Relaxed point defects in Rb13Ag2P5 (Cmcm)

Each is one defect in a periodic cell, named by the atoms that it adds and removes. Nearby atoms may have rearranged, and its site needn't be the most stable one. Unless it was free, the lattice is the bulk crystal's, which may come from another functional.

One Ag vacancy (Ag11P30Rb78, net moment 0.8 μB), relaxed in r2SCAN+rVV10:
119
Lattice="8.8125 -5.1083 0 -8.8125 -5.1083 0 0 0 -48.8386" pbc="T T T"
Rb 0 -6.921 -47.981
Rb -5.547 -6.347 -47.969
Rb 5.546 -6.347 -47.969
P -2.934 -8.234 -46.507
P 2.933 -8.234 -46.507
Rb 0 -10.208 -45.939
Rb -2.709 -4.681 -45.947
Rb 2.708 -4.681 -45.947
Ag -2.968 -8.183 -44.103
Ag 2.967 -8.183 -44.103
P 0 -3.136 -43.789
Rb 0 -6.596 -43.746
Rb -5.895 -6.448 -43.646
Rb 5.894 -6.448 -43.646
Rb -2.831 -4.695 -42.15
Rb 2.83 -4.695 -42.15
Rb 0 -9.928 -42.036
P -2.939 -8.15 -41.669
P 2.939 -8.15 -41.669
P 0 -2.99 -41.493
Rb 0 -6.273 -40.057
Rb -5.656 -6.493 -40.02
Rb 5.655 -6.493 -40.02
Rb -2.533 -8.357 -38.345
Rb 2.532 -8.357 -38.345
Rb 0 -2.541 -38.332
Rb -2.925 -4.699 -36.971
Rb 2.925 -4.699 -36.971
P 0 -6.482 -36.579
P -5.919 -6.372 -36.558
P 5.919 -6.372 -36.558
Rb 0 -9.815 -35.748
Rb -3.167 -7.977 -34.923
Rb 3.166 -7.977 -34.923
Rb 0 -3.262 -34.926
Rb 0 -6.486 -33.09
Rb -5.943 -6.35 -33.069
Rb 5.943 -6.35 -33.069
P -2.915 -8.099 -31.607
P 2.914 -8.099 -31.607
P 0 -2.983 -31.627
Rb -2.943 -4.716 -31.306
Rb 2.943 -4.716 -31.306
Rb 0 -9.852 -31.046
Rb 0 -6.595 -29.297
Ag -2.922 -8.374 -29.206
Ag 2.921 -8.374 -29.206
Rb -5.847 -6.661 -29.242
Rb 5.846 -6.661 -29.242
Ag 0 -3.222 -29.224
Rb -2.933 -5.185 -27.233
Rb 2.932 -5.185 -27.233
Rb 0 -0.075 -27.122
P -5.868 -3.51 -26.808
P 0 -3.502 -26.829
P 5.867 -3.51 -26.808
Rb 0 -6.903 -25.432
Rb -2.954 -1.817 -25.414
Rb 2.953 -1.817 -25.414
Rb -5.885 -3.514 -23.469
Rb 0 -3.501 -23.496
Rb 5.885 -3.514 -23.469
P 0 -6.908 -22.08
P -2.925 -1.819 -22.069
P 2.924 -1.819 -22.069
Rb -2.949 -5.243 -21.74
Rb 2.948 -5.243 -21.74
Rb 0 -0.12 -21.672
Ag 0 -7.112 -19.68
Rb 0 -3.701 -19.698
Ag -2.956 -2.041 -19.67
Ag 2.956 -2.041 -19.67
Rb -5.906 -3.766 -19.603
Rb 5.905 -3.766 -19.603
Rb -2.928 -5.608 -17.752
Rb 2.927 -5.608 -17.752
Rb 0 -0.53 -17.586
P 0 -7.369 -17.276
P -2.95 -2.231 -17.261
P 2.95 -2.231 -17.261
Rb 0 -4.079 -15.818
Rb -5.757 -3.871 -15.772
Rb 5.757 -3.871 -15.772
Rb 0 -7.716 -13.985
Rb -2.602 -2.041 -13.978
Rb 2.601 -2.041 -13.978
Rb -2.94 -5.629 -12.661
Rb 2.939 -5.629 -12.661
P 0 -3.884 -12.301
P -5.915 -3.948 -12.24
P 5.915 -3.948 -12.24
Rb 0 -0.529 -11.536
Rb 0 -7.074 -10.588
Rb -3.178 -2.331 -10.569
Rb 3.177 -2.331 -10.569
Rb 0 -3.812 -8.849
Rb -5.973 -3.963 -8.738
Rb 5.973 -3.963 -8.738
P 0 -7.262 -7.281
P -2.879 -2.212 -7.258
P 2.878 -2.212 -7.258
Rb -2.979 -5.584 -6.989
Rb 2.979 -5.584 -6.989
Rb 0 -0.383 -6.693
Rb 0 -3.672 -5.226
Ag 0 -6.991 -4.878
Rb -5.828 -3.522 -4.879
Rb 5.827 -3.522 -4.879
Ag -2.903 -1.803 -4.871
Ag 2.902 -1.803 -4.871
Rb -2.891 -4.886 -2.911
Rb 2.891 -4.886 -2.911
Rb 0 -10.039 -2.783
P 0 -6.626 -2.494
P -5.823 -6.538 -2.49
P 5.822 -6.538 -2.49
Rb 0 -3.165 -1.323
Rb -2.955 -8.25 -1.091
Rb 2.954 -8.25 -1.091
